Relaxed structures: P63/mmc Os(0001) on Fm-3m CoSi2(111)

7 cells of Os(0001) on 4 of CoSi2(111), with [1-540] along [10-1]; the film is strained by +4.0% and +4.0% in the plane and −1.7% along its normal. The learned potential PET-MAD placed the film on the substrate, for up to three pairs of terminations. DFT then relaxed up to 6 Å on each side of the interface, with the rest of the substrate held and the rest of the film rigid, and the same atoms of each slab alone.

The interface (Co16Os42Si32), relaxed in r2SCAN+rVV10:
90
Lattice="7.5065 0 0 -3.7533 6.5009 0 0 0 36" pbc="T T F"
Si -0.005 2.168 6.552
Si 3.748 2.168 6.552
Si -1.882 5.418 6.552
Si 1.871 5.418 6.552
Co 1.873 3.248 7.169
Co 5.626 3.248 7.169
Co -0.004 6.499 7.169
Co 3.749 6.499 7.169
Si 1.873 1.083 7.946
Si 5.626 1.083 7.946
Si -0.004 4.333 7.946
Si 3.749 4.333 7.946
Si 3.75 0.002 9.469
Si 7.504 0.002 9.469
Si 1.874 3.252 9.469
Si 5.627 3.252 9.469
Co 1.87 1.084 10.242
Co 5.623 1.084 10.242
Co -0.007 4.334 10.242
Co 3.747 4.334 10.242
Si -0.003 2.168 11.009
Si 3.75 2.168 11.009
Si -1.88 5.418 11.009
Si 1.873 5.418 11.009
Si 1.887 1.1 12.519
Si 5.638 1.085 12.543
Si 0.026 4.354 12.544
Si 3.754 4.359 12.543
Co 0.034 2.167 13.297
Co 3.731 2.175 13.3
Co -1.859 5.468 13.301
Co 1.889 5.437 13.354
Si -1.869 3.269 13.934
Si 0.006 0.021 14.12
Si 3.772 0.021 14.127
Si 1.883 3.281 14.124
Si 0.041 2.189 15.546
Si 3.73 2.184 15.553
Si -1.865 5.496 15.55
Si 1.897 5.455 15.613
Co -1.873 3.29 16.142
Co 0.026 0.026 16.524
Co 3.796 0.044 16.529
Co 1.865 3.303 16.533
Si 5.732 1.298 17.003
Si 3.876 4.214 17.032
Si -0.191 4.35 17.008
Si 1.905 1.129 17.072
Os -1.86 3.33 18.887
Os 0.274 1.391 18.972
Os 2.889 2.467 18.981
Os -1.233 6.164 18.985
Os 5.047 0.484 19.067
Os 0.915 4.266 19.052
Os 3.464 5.291 19.058
Os 6.179 1.819 21.042
Os 4.065 3.651 21.039
Os -0.798 4.554 21.04
Os 3.484 0.882 21.077
Os 1.353 2.711 21.068
Os 1.896 5.509 21.138
Os -2.914 6.446 21.071
Os 5.111 0.581 23.164
Os 0.278 1.49 23.159
Os 2.978 2.43 23.158
Os -1.856 3.343 23.158
Os 0.805 4.255 23.167
Os 3.529 5.191 23.166
Os -1.315 6.114 23.158
Os 3.506 0.869 25.296
Os 6.187 1.798 25.296
Os 1.361 2.726 25.296
Os 4.042 3.655 25.296
Os -0.784 4.584 25.296
Os 1.897 5.512 25.296
Os -2.928 6.441 25.296
Os 5.116 0.56 27.431
Os 0.291 1.489 27.431
Os 2.971 2.418 27.431
Os -1.854 3.346 27.431
Os 0.827 4.275 27.431
Os 3.507 5.204 27.431
Os -1.318 6.132 27.431
Os 3.509 0.87 29.465
Os 6.19 1.798 29.465
Os 1.365 2.727 29.465
Os 4.046 3.656 29.465
Os -0.78 4.585 29.465
Os 1.901 5.513 29.465
Os -2.925 6.442 29.465

The strained slab of P63/mmc Os(0001) alone (Os42), relaxed in r2SCAN+rVV10:
42
Lattice="7.5065 0 0 -3.7533 6.5009 0 0 0 24" pbc="T T F"
Os 5.135 0.641 6.802
Os 0.31 1.57 6.802
Os 2.991 2.498 6.802
Os -1.835 3.427 6.802
Os 0.846 4.356 6.802
Os 3.527 5.285 6.802
Os -1.298 6.213 6.802
Os 0.847 0.021 8.819
Os 3.528 0.95 8.819
Os 6.208 1.878 8.819
Os 1.383 2.807 8.819
Os 4.064 3.736 8.819
Os -0.762 4.664 8.819
Os 1.919 5.593 8.819
Os 5.139 0.637 10.927
Os 0.313 1.565 10.927
Os 2.994 2.494 10.927
Os -1.831 3.423 10.927
Os 0.849 4.351 10.927
Os 3.53 5.28 10.927
Os -1.295 6.209 10.927
Os 0.846 0.023 13.06
Os 3.527 0.952 13.06
Os 6.208 1.881 13.06
Os 1.382 2.809 13.06
Os 4.063 3.738 13.06
Os -0.763 4.667 13.06
Os 1.918 5.595 13.06
Os 5.137 0.643 15.196
Os 0.311 1.572 15.196
Os 2.992 2.5 15.196
Os -1.833 3.429 15.196
Os 0.847 4.358 15.196
Os 3.528 5.287 15.196
Os -1.297 6.215 15.196
Os 0.849 0.024 17.229
Os 3.53 0.953 17.229
Os 6.211 1.881 17.229
Os 1.385 2.81 17.229
Os 4.066 3.739 17.229
Os -0.759 4.667 17.229
Os 1.922 5.596 17.229
